Relaxed structures from a DFT study of Re on Mo's site in Mo (Im-3m)

They can include metastable forms and reference structures, such as a clean host or a free molecule. Learned potentials proposed many of the starting structures, and made any amorphous part.

A periodic cell (Mo215Re), relaxed in r2SCAN:
216
Lattice="-9.4532 9.4532 9.4532 9.4532 -9.4532 9.4532 9.4532 9.4532 -9.4532" pbc="T T T"
Mo 7.88 7.88 -7.88
Mo 6.3 6.3 -6.3
Mo 9.453 6.303 -6.303
Mo 6.303 9.453 -6.303
Mo 4.727 4.727 -4.727
Mo 7.877 4.727 -4.727
Mo 11.029 4.727 -4.727
Mo 4.727 7.877 -4.727
Mo 7.878 7.878 -4.729
Mo 4.727 11.029 -4.727
Mo 3.153 3.153 -3.153
Mo 6.302 3.151 -3.151
Mo 9.453 3.151 -3.151
Mo 12.604 3.151 -3.151
Mo 3.151 6.302 -3.151
Mo 6.302 6.302 -3.151
Mo 9.453 6.302 -3.152
Mo 3.151 9.453 -3.151
Mo 6.302 9.453 -3.152
Mo 3.151 12.604 -3.151
Mo 1.573 1.573 -1.573
Mo 4.724 1.576 -1.576
Mo 7.877 1.575 -1.575
Mo 11.029 1.575 -1.575
Mo 14.182 1.576 -1.576
Mo 1.576 4.724 -1.576
Mo 4.727 4.727 -1.576
Mo 7.878 4.727 -1.576
Mo 11.029 4.727 -1.576
Mo 1.575 7.877 -1.575
Mo 4.727 7.878 -1.576
Mo 7.878 7.878 -1.576
Mo 1.575 11.029 -1.575
Mo 4.727 11.029 -1.576
Mo 1.576 14.182 -1.576
Re 0 0 0
Mo 3.142 0 0
Mo 6.297 0 0
Mo 9.453 0 0
Mo 12.609 0 0
Mo 15.765 0 0
Mo 0 3.142 0
Mo 3.15 3.15 0
Mo 6.301 3.151 0
Mo 9.453 3.151 0
Mo 12.605 3.151 0
Mo 0 6.297 0
Mo 3.151 6.301 0
Mo 6.302 6.302 0
Mo 9.453 6.302 0
Mo 0 9.453 0
Mo 3.151 9.453 0
Mo 6.302 9.453 0
Mo 0 12.609 0
Mo 3.151 12.605 0
Mo 0 15.765 0
Mo 1.573 -1.573 1.573
Mo 4.724 -1.576 1.576
Mo 7.877 -1.575 1.575
Mo 11.029 -1.575 1.575
Mo 14.182 -1.576 1.576
Mo -1.573 1.573 1.573
Mo 1.573 1.573 1.573
Mo 4.724 1.576 1.576
Mo 7.877 1.575 1.575
Mo 11.029 1.575 1.575
Mo 14.182 1.576 1.576
Mo -1.576 4.724 1.576
Mo 1.576 4.724 1.576
Mo 4.727 4.727 1.576
Mo 7.878 4.727 1.576
Mo 11.029 4.727 1.576
Mo -1.575 7.877 1.575
Mo 1.575 7.877 1.575
Mo 4.727 7.878 1.576
Mo 7.878 7.878 1.576
Mo -1.575 11.029 1.575
Mo 1.575 11.029 1.575
Mo 4.727 11.029 1.576
Mo -1.576 14.182 1.576
Mo 1.576 14.182 1.576
Mo 0 0 3.142
Mo 3.15 0 3.15
Mo 0 3.15 3.15
Mo 3.153 -3.153 3.153
Mo 6.302 -3.151 3.151
Mo 9.453 -3.151 3.151
Mo 12.604 -3.151 3.151
Mo 6.301 0 3.151
Mo 9.453 0 3.151
Mo 12.605 0 3.151
Mo -3.153 3.153 3.153
Mo 3.153 3.153 3.153
Mo 6.302 3.151 3.151
Mo 9.453 3.151 3.151
Mo 12.604 3.151 3.151
Mo -3.151 6.302 3.151
Mo 0 6.301 3.151
Mo 3.151 6.302 3.151
Mo 6.302 6.302 3.151
Mo 9.453 6.302 3.152
Mo -3.151 9.453 3.151
Mo 0 9.453 3.151
Mo 3.151 9.453 3.151
Mo 6.302 9.453 3.152
Mo -3.151 12.604 3.151
Mo 0 12.605 3.151
Mo 3.151 12.604 3.151
Mo 4.727 -4.727 4.727
Mo 7.877 -4.727 4.727
Mo 11.029 -4.727 4.727
Mo 1.576 -1.576 4.724
Mo 4.727 -1.576 4.727
Mo 7.878 -1.576 4.727
Mo 11.029 -1.576 4.727
Mo -1.576 1.576 4.724
Mo 1.576 1.576 4.724
Mo 4.727 1.576 4.727
Mo 7.878 1.576 4.727
Mo 11.029 1.576 4.727
Mo -4.727 4.727 4.727
Mo -1.576 4.727 4.727
Mo 1.576 4.727 4.727
Mo 4.727 4.727 4.727
Mo 7.877 4.727 4.727
Mo 11.029 4.727 4.727
Mo -4.727 7.877 4.727
Mo -1.576 7.878 4.727
Mo 1.576 7.878 4.727
Mo 4.727 7.877 4.727
Mo 7.878 7.878 4.729
Mo -4.727 11.029 4.727
Mo -1.576 11.029 4.727
Mo 1.576 11.029 4.727
Mo 4.727 11.029 4.727
Mo 6.3 -6.3 6.3
Mo 9.453 -6.303 6.303
Mo 3.151 -3.151 6.302
Mo 6.302 -3.151 6.302
Mo 9.453 -3.152 6.302
Mo 0 0 6.297
Mo 3.151 0 6.301
Mo 6.302 0 6.302
Mo 9.453 0 6.302
Mo -3.151 3.151 6.302
Mo 0 3.151 6.301
Mo 3.151 3.151 6.302
Mo 6.302 3.151 6.302
Mo 9.453 3.152 6.302
Mo -6.3 6.3 6.3
Mo -3.151 6.302 6.302
Mo 0 6.302 6.302
Mo 3.151 6.302 6.302
Mo 6.3 6.3 6.3
Mo 9.453 6.303 6.303
Mo -6.303 9.453 6.303
Mo -3.152 9.453 6.302
Mo 0 9.453 6.302
Mo 3.152 9.453 6.302
Mo 6.303 9.453 6.303
Mo 7.88 -7.88 7.88
Mo 4.727 -4.727 7.877
Mo 7.878 -4.729 7.878
Mo 1.575 -1.575 7.877
Mo 4.727 -1.576 7.878
Mo 7.878 -1.576 7.878
Mo -1.575 1.575 7.877
Mo 1.575 1.575 7.877
Mo 4.727 1.576 7.878
Mo 7.878 1.576 7.878
Mo -4.727 4.727 7.877
Mo -1.576 4.727 7.878
Mo 1.576 4.727 7.878
Mo 4.727 4.727 7.877
Mo 7.878 4.729 7.878
Mo -7.88 7.88 7.88
Mo -4.729 7.878 7.878
Mo -1.576 7.878 7.878
Mo 1.576 7.878 7.878
Mo 4.729 7.878 7.878
Mo 7.88 7.88 7.88
Mo 6.303 -6.303 9.453
Mo 3.151 -3.151 9.453
Mo 6.302 -3.152 9.453
Mo 0 0 9.453
Mo 3.151 0 9.453
Mo 6.302 0 9.453
Mo -3.151 3.151 9.453
Mo 0 3.151 9.453
Mo 3.151 3.151 9.453
Mo 6.302 3.152 9.453
Mo -6.303 6.303 9.453
Mo -3.152 6.302 9.453
Mo 0 6.302 9.453
Mo 3.152 6.302 9.453
Mo 6.303 6.303 9.453
Mo 4.727 -4.727 11.029
Mo 1.575 -1.575 11.029
Mo 4.727 -1.576 11.029
Mo -1.575 1.575 11.029
Mo 1.575 1.575 11.029
Mo 4.727 1.576 11.029
Mo -4.727 4.727 11.029
Mo -1.576 4.727 11.029
Mo 1.576 4.727 11.029
Mo 4.727 4.727 11.029
Mo 3.151 -3.151 12.604
Mo 0 0 12.609
Mo 3.151 0 12.605
Mo -3.151 3.151 12.604
Mo 0 3.151 12.605
Mo 3.151 3.151 12.604
Mo 1.576 -1.576 14.182
Mo -1.576 1.576 14.182
Mo 1.576 1.576 14.182
Mo 0 0 15.765
